Relaxed surfaces of Ba4Zn (I4/mmm)

Miller indices refer to the conventional cell with roughly a = 4.2 Å, c = 28.6 Å. A slab's termination, or an adsorbate's site, needn't be the most stable one. Unless it was free, the lattice is the bulk crystal's, which may come from another functional.

A (001) slab (8 Ba and 2 Zn atoms), relaxed in r2SCAN+rVV10 with the first 4 atoms held:
10
Lattice="4.1784 0 0 0 8.3954 0 0 0 26.6689" pbc="T T F"
Ba 0 0.173 11.673
Ba 0 4.371 11.673
Ba 2.089 2.367 15.291
Ba 2.089 6.564 15.291
Ba 0 0.169 7.92
Ba 0 4.367 7.92
Zn 2.089 2.259 9.739
Zn 2.089 6.456 9.739
Ba 0 0.256 18.631
Ba 0 4.453 18.631

A (001) slab (8 Ba and 2 Zn atoms), relaxed in r2SCAN+rVV10:
10
Lattice="4.1784 0 0 0 8.3954 0 0 0 26.8092" pbc="T T F"
Ba 0 0.333 7.932
Ba 0 4.53 7.932
Ba 2.089 2.427 11.531
Ba 2.089 6.625 11.531
Zn 0 0.33 13.405
Zn 0 4.528 13.405
Ba 2.089 2.431 15.278
Ba 2.089 6.629 15.278
Ba 0 0.328 18.877
Ba 0 4.526 18.877

A (001) slab (8 Ba and 2 Zn atoms), relaxed in r2SCAN+rVV10:
10
Lattice="4.1784 0 0 0 8.3954 0 0 0 26.8092" pbc="T T F"
Ba 0 0.326 8.055
Ba 0 4.524 8.055
Ba 2.089 2.429 11.509
Ba 2.089 6.626 11.509
Zn 0 0.33 13.405
Zn 0 4.528 13.405
Ba 2.089 2.43 15.301
Ba 2.089 6.628 15.301
Ba 0 0.335 18.754
Ba 0 4.532 18.754

A (107) slab (16 Ba and 4 Zn atoms, net moment 0.2 μB), relaxed in r2SCAN+rVV10 with the first 7 atoms held:
20
Lattice="4.1784 0 0 2.0892 20.7509 0 0 0 26.7031" pbc="T T F"
Ba 2.089 0.18 11.071
Ba 4.178 9.927 11.89
Ba 2.089 13.829 12.942
Ba 2.089 2.826 13.761
Zn 0 0 13.881
Ba 4.178 17.925 14.001
Ba 4.178 6.922 14.82
Ba 2.089 8.569 8.011
Ba 2.089 3.397 8.226
Zn 4.178 6.013 8.639
Ba 4.178 12.938 8.969
Ba 2.089 16.899 9.906
Zn 4.178 3.031 10.91
Ba 2.089 5.807 11.15
Ba 2.089 10.889 15.902
Zn 2.089 17.732 16.512
Ba 4.178 20.519 16.721
Ba 4.178 15.071 16.968
Ba 4.178 3.816 17.755
Ba 2.089 7.713 18.646

A (110) slab (32 Ba and 8 Zn atoms), relaxed in r2SCAN+rVV10:
40
Lattice="11.8456 0 0 -2.8443 14.4873 0 0 0 24.74" pbc="T T F"
Ba 3.051 5.539 7.757
Ba 8.974 5.539 7.757
Ba 0.107 9.047 7.77
Ba 6.029 9.047 7.77
Ba 0.016 2.003 7.964
Ba 5.939 2.003 7.964
Ba 3.07 12.609 7.961
Ba 8.993 12.609 7.961
Zn 2.967 0.047 8.187
Zn 8.89 0.047 8.187
Zn 0.034 0.069 10.755
Zn 5.956 0.069 10.755
Ba 0.118 5.595 10.8
Ba 6.041 5.595 10.8
Ba 3.06 8.981 10.794
Ba 8.983 8.981 10.794
Ba 2.999 1.969 10.909
Ba 8.921 1.969 10.909
Ba 0.152 12.597 10.928
Ba 6.075 12.597 10.928
Ba 0.033 2.009 13.812
Ba 5.956 2.009 13.812
Ba 3.109 12.637 13.831
Ba 9.032 12.637 13.831
Ba 3.048 5.625 13.946
Ba 8.971 5.625 13.946
Ba 0.067 9.011 13.94
Ba 5.99 9.011 13.94
Zn 2.996 0.05 13.985
Zn 8.919 0.05 13.985
Zn 0.063 0.072 16.553
Zn 5.986 0.072 16.553
Ba 3.038 1.998 16.779
Ba 8.961 1.998 16.779
Ba 0.169 12.604 16.776
Ba 6.092 12.604 16.776
Ba 0.079 5.559 16.97
Ba 6.001 5.559 16.97
Ba 3.057 9.067 16.983
Ba 8.98 9.067 16.983
